Relaxed structures from a DFT study of O at the asymmetric 52.2° grain boundary (3 -4 0)/(2 -11 10) (Σ75) in CsCl-type RuAl

They can include metastable forms and reference structures, such as a clean host or a free molecule. Learned potentials proposed many of the starting structures, and made any amorphous part.

A form of the boundary (Al155O4Ru155), relaxed in r2SCAN:
314
Lattice="8.9491 0 0.0067 -2.983 14.9152 0.0042 1.7992 -1.5275 31.6542" pbc="T T T"
Ru -1.492 7.458 0
Ru 1.489 7.461 0.008
Al 2.975 5.367 0.249
Al 0.001 5.367 0.264
Al 5.971 5.362 0.251
Ru 1.49 3.284 0.618
Ru 4.463 3.288 0.621
Ru 7.462 3.285 0.619
Al -0.007 1.196 0.917
Al 2.973 1.199 0.925
Al 5.968 1.203 0.926
Ru -1.495 14.017 1.176
Ru 1.49 14.02 1.166
Ru 4.468 14.02 1.178
Al -0.002 11.924 1.431
Al 2.995 11.929 1.471
Al 5.953 11.93 1.465
Ru -1.494 9.844 1.83
Ru 1.5 9.844 1.832
Ru 4.486 9.846 1.833
Al 0.004 7.757 2.096
Al 3.012 7.758 2.091
Al 5.963 7.754 2.096
Ru 4.481 5.645 2.331
Ru 1.507 5.663 2.343
Ru 7.454 5.655 2.345
Al 0.001 3.58 2.723
Al 2.958 3.572 2.73
Al 5.971 3.57 2.719
Ru 1.465 1.492 3.017
Ru 4.462 1.501 3.021
Ru 7.447 1.489 3.033
Al -0.006 14.327 3.25
Al 2.959 14.319 3.256
Al 5.947 14.309 3.257
Ru -1.479 12.211 3.518
Ru 1.46 12.213 3.51
Ru 4.477 12.22 3.571
Al 0.013 10.141 3.953
Al 3.012 10.155 3.96
Al 5.971 10.151 3.968
Ru 1.538 8.082 4.167
Ru 4.5 8.066 4.217
Ru 7.465 8.072 4.178
Al 0.013 5.964 4.347
Al 5.954 5.948 4.385
Al 3.039 5.952 4.376
Ru 4.456 3.87 4.807
Ru 7.457 3.881 4.822
Ru 1.465 3.896 4.861
Al 2.939 1.841 5.125
Al -0.048 1.822 5.166
Al 5.944 1.824 5.15
Ru -1.519 14.655 5.32
Ru 4.426 -0.246 5.352
Ru 4.435 14.605 5.371
Al 6.088 12.53 5.543
Al 2.861 12.556 5.473
Al -0.04 12.525 5.563
Ru -1.459 10.441 6.089
Ru 1.531 10.484 6.096
Al 0.081 8.389 6.208
Ru 4.508 10.502 6.169
Al 3.047 8.391 6.32
Al 6.004 8.377 6.321
Ru 7.511 6.24 6.401
Ru 1.554 6.253 6.378
Ru 4.535 6.22 6.514
Al 5.935 4.147 6.87
Al 2.96 4.157 6.946
Al -0.024 4.16 7.007
Al 8.881 0.01 7.307
Al 2.887 0.106 7.325
Ru 4.376 2.168 7.325
Al 5.908 0.091 7.369
Ru 1.372 2.099 7.356
Ru 7.374 2.15 7.462
Ru 4.412 12.698 7.453
Ru 1.468 12.907 7.613
Ru -1.489 12.903 7.756
Al 0.067 10.773 8.169
Al 0.108 6.55 8.294
Al 6.104 10.634 8.312
Al 2.993 10.653 8.317
Al 3.062 6.518 8.374
Al 6.152 6.498 8.385
Ru -1.296 8.565 8.411
Ru 1.548 8.559 8.461
Ru 4.597 8.564 8.558
O 0.296 4.884 9.03
Ru 5.603 12.966 9.509
Ru 3.083 13.497 9.479
Ru 1.025 0.152 9.55
Ru 5.01 1.263 9.596
Al 2.594 2.296 9.625
Ru 4.082 4.429 9.598
Al 0.438 14.087 9.643
Al 7.489 0.754 9.692
Ru -0.022 2.881 9.748
Al 6.422 3.376 9.771
O 0.361 11.135 9.953
Al 1.626 5.007 10.299
Ru 7.631 5.646 10.327
Ru 2.795 7.233 10.615
Al 5.173 6.513 10.69
Al 0.275 7.836 10.686
Ru 6.695 8.551 10.679
Ru 1.885 9.917 10.833
Al 4.303 9.219 10.989
Ru 5.856 11.241 11.132
Al -0.744 10.49 11.186
Al 3.45 11.94 11.384
Ru 1.022 12.549 11.402
Al -1.477 13.357 11.526
Ru 4.971 14.079 11.649
Al 5.439 -0.209 11.722
Ru 2.982 0.552 11.664
Al 0.483 1.295 11.82
Ru 6.928 1.922 11.874
Al 4.464 2.621 11.855
Ru 2.004 3.31 12
Al 8.441 3.984 12.202
Ru 5.915 4.68 12.232
Al 3.412 5.397 12.412
Ru 0.885 6.105 12.474
Al 7.324 6.827 12.629
Ru 4.824 7.523 12.861
Al 2.327 8.243 12.885
Ru -0.139 8.882 12.95
Al 6.35 9.568 13.149
Ru 3.882 10.279 13.197
Al 1.396 10.94 13.311
Ru -1.088 11.672 13.361
Al 5.395 12.347 13.515
Ru 2.929 13.068 13.591
Al 0.447 13.763 13.615
Ru 0.924 -0.45 13.731
Al 7.378 0.281 13.886
Ru 4.908 0.963 13.902
Al 2.433 1.628 13.969
Ru 8.91 2.338 14.083
Al 6.416 3.02 14.186
Ru 3.927 3.705 14.235
Al 1.434 4.417 14.353
Ru 7.881 5.115 14.488
Al 5.399 5.772 14.603
Ru 2.892 6.509 14.72
Al 0.397 7.196 14.821
Ru 6.861 7.883 14.971
Al 4.361 8.62 15.133
Ru 1.873 9.28 15.172
Al -0.605 9.976 15.274
Ru 5.868 10.677 15.402
Al 3.384 11.364 15.485
Ru 0.895 12.064 15.538
Al -1.582 12.759 15.645
Al 5.386 -0.757 15.827
Ru 4.888 13.466 15.766
Ru 2.901 -0.065 15.888
Al 9.371 0.642 16.009
Ru 6.894 1.338 16.116
Al 4.405 2.037 16.169
Ru 1.921 2.724 16.251
Al 8.394 3.426 16.379
Ru 5.916 4.121 16.482
Al 3.428 4.782 16.52
Ru 0.928 5.518 16.682
Al 7.392 6.205 16.832
Ru 4.897 6.892 16.933
Al 2.39 7.63 17.051
Ru -0.092 8.287 17.165
Al 6.355 8.984 17.301
Ru 3.862 9.696 17.419
Al 1.373 10.382 17.468
Ru -1.121 11.064 17.57
Al 5.356 11.773 17.684
Ru 2.881 12.439 17.751
Al 0.411 13.12 17.768
Ru 6.865 13.851 17.923
Al 7.342 -0.361 18.039
Ru 4.86 0.334 18.063
Al 2.393 1.054 18.139
Ru 8.877 1.73 18.292
Al 6.393 2.461 18.342
Ru 3.907 3.123 18.457
Al 1.439 3.834 18.504
Ru 7.928 4.519 18.704
Al 5.462 5.158 18.769
Ru 2.965 5.879 18.792
Al 0.465 6.574 19.024
Ru 6.904 7.297 19.179
Al 4.377 8.005 19.241
Ru 1.874 8.722 19.421
Al -0.652 9.418 19.452
Ru 5.785 10.092 19.653
Al 3.325 10.781 19.799
Ru 0.861 11.48 19.779
Al 7.306 12.107 19.834
Al 2.35 13.61 19.931
Ru 2.818 -0.678 20.004
Ru 4.807 12.849 19.989
Al 9.266 0.045 20.128
Ru 6.767 0.852 20.251
Al 4.339 1.461 20.27
Ru 1.933 2.161 20.521
Al 8.533 2.912 20.467
Al 3.486 4.182 20.664
Ru 5.904 3.484 20.821
Ru 1.094 4.85 20.975
Al 7.514 5.565 20.967
Ru 4.994 6.168 21.039
Al 2.616 6.889 20.964
Ru 0.158 7.756 21.326
Al 6.163 8.395 21.355
O 7.428 2.266 21.7
Al 1.367 10.025 21.883
Ru 7.811 10.52 21.905
Al 7.351 -0.686 22.01
Al 5.195 11.105 22.028
Al 0.3 12.647 21.962
Ru 2.185 0.436 22.145
Ru 3.707 8.972 22.056
Ru 2.779 12.139 22.057
Ru 6.764 13.25 22.103
Ru 4.706 -0.096 22.174
O 7.493 8.517 22.624
Ru 3.192 4.838 23.096
Ru 0.136 4.837 23.236
Ru 6.241 4.843 23.192
Al 4.796 2.748 23.336
Al 1.685 2.767 23.342
Al 1.637 6.903 23.269
Al 4.727 6.884 23.28
Al 7.681 6.852 23.359
Al 7.722 2.628 23.484
Ru 9.278 0.498 23.898
Ru 6.321 0.494 24.041
Ru 3.377 0.703 24.201
Ru 0.415 11.252 24.192
Ru 3.413 11.234 24.328
Ru 6.417 11.303 24.297
Al 1.881 13.31 24.285
Al 4.902 13.295 24.328
Al -1.092 13.391 24.346
Al 7.813 9.242 24.646
Al 4.829 9.244 24.707
Al 1.854 9.255 24.783
Ru 3.254 7.182 25.14
Al 1.785 5.024 25.333
Al 4.742 5.01 25.333
Ru 6.235 7.149 25.276
Ru 0.278 7.162 25.253
Al 7.708 5.012 25.446
Ru 3.281 2.899 25.485
Ru 6.258 2.917 25.557
Ru 9.248 2.96 25.564
Al 1.701 0.871 26.111
Al 7.829 0.876 26.091
Al 4.928 0.846 26.181
Ru 6.346 -1.267 26.297
Ru 9.308 -1.254 26.334
Ru 3.354 -1.204 26.282
Al 1.845 11.578 26.503
Al 4.85 11.56 26.528
Al 7.837 11.58 26.488
Ru 0.332 9.521 26.831
Ru 3.333 9.531 26.847
Ru 6.324 9.505 26.792
Al 4.75 7.449 27.278
Al 7.776 7.438 27.306
Al 1.835 7.453 27.268
Ru 3.289 5.335 27.436
Ru 0.324 5.329 27.476
Ru 6.251 5.32 27.486
Al 4.777 3.247 27.694
Al 1.818 3.25 27.685
Al 7.776 3.26 27.701
Ru 3.312 1.181 28.083
Ru 6.329 1.189 28.143
Ru 9.268 1.191 28.135
Al 1.842 -0.907 28.396
Al 4.83 -0.917 28.397
Al 7.795 -0.925 28.404
Ru 0.342 11.913 28.62
Ru 3.327 11.9 28.632
Ru 6.324 11.91 28.636
Al 1.818 9.832 28.935
Al 4.831 9.829 28.924
Al 7.788 9.821 28.931
Ru 0.335 7.746 29.308
Ru 6.282 7.738 29.311
Ru 3.308 7.756 29.322
Al 1.826 5.648 29.558
Al 4.777 5.644 29.562
Al 7.785 5.644 29.557
Ru 3.303 3.555 29.821
Ru 6.289 3.557 29.822
Ru 9.283 3.558 29.823
Al 1.836 1.471 30.188
Al 4.793 1.472 30.183
Al 7.791 1.478 30.222
Ru 3.321 -0.618 30.475
Ru 6.299 -0.618 30.488
Ru 9.284 -0.616 30.478
Al 1.821 12.198 30.727
Al 4.816 12.203 30.728
Al 7.796 12.206 30.737
Ru 0.327 10.116 31.035
Ru 3.326 10.114 31.032
Ru 6.298 10.117 31.036
Al 1.818 8.039 31.402
Al 4.814 8.035 31.405
Al 7.788 8.035 31.39
Ru 6.3 5.94 31.646

A form of the boundary (Al155O4Ru155), relaxed in r2SCAN:
314
Lattice="8.9491 0 0.0027 -2.983 14.9152 -0.0141 1.7065 -1.5878 31.6405" pbc="T T T"
Ru 1.499 7.432 0.001
Ru -1.492 7.458 0
Ru 4.477 7.455 -0.003
Al 2.98 5.363 0.246
Al -0.001 5.365 0.252
Al 5.97 5.361 0.253
Ru 1.489 3.281 0.616
Ru 4.466 3.282 0.621
Ru 7.46 3.281 0.618
Al -0.01 1.195 0.919
Al 2.974 1.199 0.929
Al 5.969 1.203 0.927
Ru -1.495 14.02 1.175
Ru 1.49 14.022 1.166
Ru 4.467 14.019 1.178
Al 0.001 11.929 1.448
Al 2.988 11.932 1.478
Al 5.957 11.931 1.464
Ru -1.49 9.847 1.833
Ru 4.483 9.848 1.836
Ru 1.497 9.85 1.828
Al 0.007 7.754 2.085
Al 3.006 7.754 2.078
Al 5.966 7.754 2.088
Ru 1.503 5.65 2.328
Ru 4.479 5.645 2.329
Ru 7.462 5.65 2.339
Al -0.014 3.576 2.731
Al 2.969 3.569 2.732
Al 5.972 3.572 2.727
Ru 1.46 1.494 3.021
Ru 4.467 1.5 3.022
Ru 7.444 1.495 3.042
Al -0.002 14.322 3.252
Al 2.956 14.315 3.26
Al 5.944 14.308 3.254
Ru -1.492 12.211 3.534
Ru 1.465 12.216 3.542
Ru 4.482 12.217 3.565
Al 5.97 10.148 3.967
Al 0.016 10.153 3.95
Al 3.007 10.159 3.96
Ru 1.542 8.073 4.156
Ru 4.491 8.07 4.19
Ru 7.472 8.07 4.168
Al 0.033 5.972 4.336
Al 3.004 5.947 4.359
Al 5.969 5.96 4.355
Ru 1.455 3.893 4.847
Ru 4.475 3.888 4.826
Ru 7.45 3.912 4.876
Al 2.946 1.831 5.096
Al -0.05 1.818 5.176
Al 5.937 1.828 5.165
Ru -1.522 14.639 5.309
Ru 4.429 -0.265 5.367
Ru 4.431 14.616 5.354
Al 2.922 12.538 5.5
Al -0.073 12.516 5.583
Al 6.055 12.504 5.592
Ru -1.461 10.413 6.102
Ru 4.502 10.444 6.147
Ru 1.537 10.489 6.109
Al 0.109 8.386 6.163
Al 3.01 8.37 6.307
Al 6.012 8.374 6.293
Ru 1.52 6.23 6.427
Ru 4.516 6.278 6.416
Ru 7.563 6.265 6.406
Al 5.935 4.142 6.94
Al 2.959 4.162 6.872
Al -0.017 4.123 7.056
Al 8.894 -0.06 7.29
Al 2.856 0.064 7.321
Ru 1.426 2.093 7.331
Ru 4.323 2.137 7.347
Al 5.917 0.091 7.371
Ru 7.419 2.081 7.448
Ru 4.375 12.728 7.503
Ru 1.454 12.89 7.608
Ru -1.484 12.85 7.797
Al 0.073 10.771 8.163
Ru -1.209 8.525 8.346
Al 3.016 10.619 8.321
Al 6.043 10.625 8.287
Al 3.038 6.406 8.384
Al 6.201 6.521 8.365
Ru 1.492 8.508 8.436
Ru 0.108 6.264 8.534
Ru 4.579 8.48 8.526
O 5.836 4.744 8.757
Ru 1.005 0.285 9.509
Al 5.609 13.082 9.504
Ru 2.911 13.48 9.469
Ru 4.966 1.251 9.603
Ru -0.032 2.954 9.63
Al 0.307 14.04 9.646
Al 7.443 0.746 9.712
Al 2.54 2.248 9.674
Al 6.448 3.39 9.863
Ru 3.952 4.277 9.883
O 0.334 11.078 9.958
Al 1.483 4.906 10.267
Ru 7.815 5.641 10.488
Ru 6.7 8.415 10.545
Ru 2.728 7.164 10.601
Al 5.126 6.449 10.711
Al 0.274 7.83 10.694
Ru 1.86 9.88 10.815
Al 4.278 9.142 10.959
Ru 5.816 11.159 11.055
Al -0.81 10.437 11.16
Al 3.419 11.912 11.369
Ru 0.965 12.502 11.401
Al -1.575 13.314 11.522
Ru 4.897 14.027 11.595
Al 5.367 -0.248 11.727
Ru 2.909 0.482 11.687
Al 0.402 1.233 11.815
Ru 6.859 1.882 11.889
Al 4.397 2.558 11.883
Ru 1.938 3.242 12.02
Al 8.399 3.876 12.199
Ru 5.867 4.644 12.248
Al 3.321 5.334 12.383
Ru 0.795 6.056 12.48
Al 7.248 6.824 12.69
Ru 4.766 7.472 12.845
Al 2.276 8.188 12.87
Ru -0.185 8.847 12.94
Al 6.291 9.533 13.071
Ru 3.825 10.227 13.163
Al 1.349 10.895 13.305
Ru -1.138 11.62 13.343
Al 5.351 12.294 13.448
Ru 2.864 13.008 13.585
Al 0.383 13.713 13.619
Ru 0.877 -0.499 13.741
Al 7.332 0.207 13.84
Ru 4.851 0.91 13.911
Al 2.376 1.58 13.986
Ru 8.848 2.273 14.094
Al 6.361 2.965 14.201
Ru 3.874 3.662 14.238
Al 1.378 4.357 14.35
Ru 7.82 5.056 14.482
Al 5.343 5.741 14.627
Ru 2.835 6.449 14.691
Al 0.344 7.145 14.827
Ru 6.802 7.858 14.962
Al 4.305 8.565 15.117
Ru 1.82 9.229 15.15
Al -0.653 9.932 15.259
Ru 5.815 10.624 15.365
Al 3.332 11.302 15.463
Ru 0.839 12.027 15.532
Al -1.637 12.71 15.626
Ru 4.833 13.409 15.734
Al 2.35 14.107 15.805
Ru 2.849 -0.11 15.905
Al 9.319 0.589 16.013
Ru 6.843 1.272 16.107
Al 4.35 1.997 16.175
Ru 1.867 2.675 16.274
Al 8.335 3.368 16.38
Ru 5.863 4.07 16.488
Al 3.378 4.734 16.522
Ru 0.881 5.441 16.676
Al 7.338 6.154 16.812
Ru 4.847 6.851 16.947
Al 2.339 7.558 17.012
Ru -0.138 8.244 17.156
Al 6.305 8.943 17.288
Ru 3.808 9.637 17.4
Al 1.322 10.334 17.438
Ru -1.166 11.026 17.545
Al 5.306 11.719 17.653
Ru 2.831 12.39 17.727
Al 0.35 13.093 17.798
Ru 6.805 13.798 17.898
Al 7.299 -0.414 18.02
Ru 4.818 0.291 18.054
Al 2.332 1.006 18.191
Ru 8.821 1.679 18.296
Al 6.333 2.404 18.334
Ru 3.857 3.073 18.475
Al 1.391 3.766 18.568
Ru 7.867 4.452 18.699
Al 5.407 5.112 18.768
Ru 2.916 5.828 18.794
Al 0.434 6.475 18.948
Ru 6.887 7.243 19.159
Al 4.362 7.965 19.255
Ru 1.816 8.655 19.39
Al -0.716 9.424 19.439
Ru 5.744 10.058 19.619
Ru 0.823 11.417 19.749
Al 3.285 10.741 19.756
Al 7.28 12.067 19.823
Al 2.315 13.548 19.911
Ru 2.785 -0.728 20.044
Ru 4.773 12.817 19.952
Al 9.257 -0.014 20.117
Ru 6.717 0.798 20.238
Al 4.263 1.387 20.269
Al 8.492 2.862 20.478
Ru 1.867 2.14 20.584
Al 3.404 4.157 20.679
Ru 5.822 3.419 20.823
Al 7.408 5.469 20.945
Al 2.556 6.85 20.928
Ru 4.955 6.135 21.037
Ru 0.982 4.884 21.093
Ru -0.133 7.658 21.151
Al 6.2 8.393 21.372
O 7.348 2.221 21.681
Ru 3.73 9.023 21.756
Al 1.234 9.909 21.776
Al 0.239 12.554 21.926
Al 7.375 -0.741 21.993
Ru 7.714 10.345 22.009
Al 5.143 11.051 21.964
Ru 2.716 12.048 22.036
Al 2.073 0.217 22.134
Ru 6.677 13.014 22.129
Ru 4.771 -0.18 22.169
O 1.846 8.555 22.882
Ru 3.103 4.82 23.112
Ru 7.574 7.035 23.105
Ru 6.191 4.792 23.203
Al 4.666 2.681 23.318
Ru 8.891 4.774 23.293
Al 1.481 6.778 23.274
Al 4.644 6.893 23.254
Al 1.64 2.674 23.352
Al 7.609 2.528 23.476
Ru 9.166 0.449 23.841
Ru 6.228 0.409 24.031
Ru 3.307 0.572 24.136
Ru 0.264 11.218 24.191
Ru 3.359 11.162 24.291
Ru 6.257 11.206 24.308
Al 1.765 13.208 24.267
Al 4.826 13.235 24.318
Al -1.212 13.36 24.349
Al 7.699 9.176 24.582
Al 1.747 9.158 24.699
Al 4.723 9.137 24.767
Ru 0.119 7.034 25.233
Ru 3.167 7.021 25.222
Ru 6.162 7.069 25.212
Al 1.67 4.925 25.346
Al 4.672 4.929 25.331
Ru 6.145 2.811 25.529
Ru 3.18 2.856 25.492
Ru 9.143 2.887 25.537
Al 7.574 4.914 25.475
Al 1.627 0.795 26.047
Al 4.76 0.761 26.139
Al 7.755 0.783 26.055
Ru 3.251 -1.317 26.284
Ru 3.253 13.564 26.272
Ru 6.221 13.576 26.315
Al 1.745 11.472 26.473
Al 4.736 11.469 26.543
Al 7.732 11.481 26.463
Ru 0.232 9.387 26.762
Ru 3.207 9.411 26.812
Ru 6.227 9.406 26.791
Al 1.713 7.34 27.284
Al 7.65 7.327 27.303
Al 4.678 7.353 27.28
Ru 3.191 5.229 27.449
Ru 0.21 5.229 27.47
Ru 6.141 5.226 27.483
Al 4.675 3.14 27.679
Al 7.666 3.146 27.688
Al 1.712 3.151 27.672
Ru 3.2 1.082 28.073
Ru 6.217 1.083 28.097
Ru 9.174 1.089 28.105
Al 1.738 -1.009 28.384
Al 4.727 -1.015 28.378
Al 7.685 -1.022 28.386
Ru 0.238 11.804 28.597
Ru 3.215 11.799 28.616
Ru 6.222 11.805 28.618
Al 1.71 9.728 28.912
Al 4.713 9.731 28.906
Al 7.696 9.723 28.908
Ru 0.221 7.649 29.299
Ru 6.18 7.65 29.311
Ru 3.203 7.654 29.31
Al 1.716 5.545 29.551
Al 4.676 5.545 29.56
Al 7.675 5.545 29.553
Ru 6.185 3.449 29.81
Ru 3.2 3.452 29.802
Ru 9.172 3.452 29.806
Al 1.725 1.368 30.174
Al 4.695 1.367 30.161
Al 7.681 1.37 30.19
Ru 3.215 -0.72 30.461
Ru 6.192 -0.722 30.473
Ru 9.177 -0.72 30.463
Al 1.713 12.096 30.712
Al 4.708 12.1 30.71
Al 7.692 12.104 30.72
Ru 0.222 10.018 31.02
Ru 3.216 10.017 31.017
Ru 6.193 10.019 31.022
Al 1.712 7.938 31.386
Al 4.702 7.936 31.393
Al 7.683 7.935 31.386
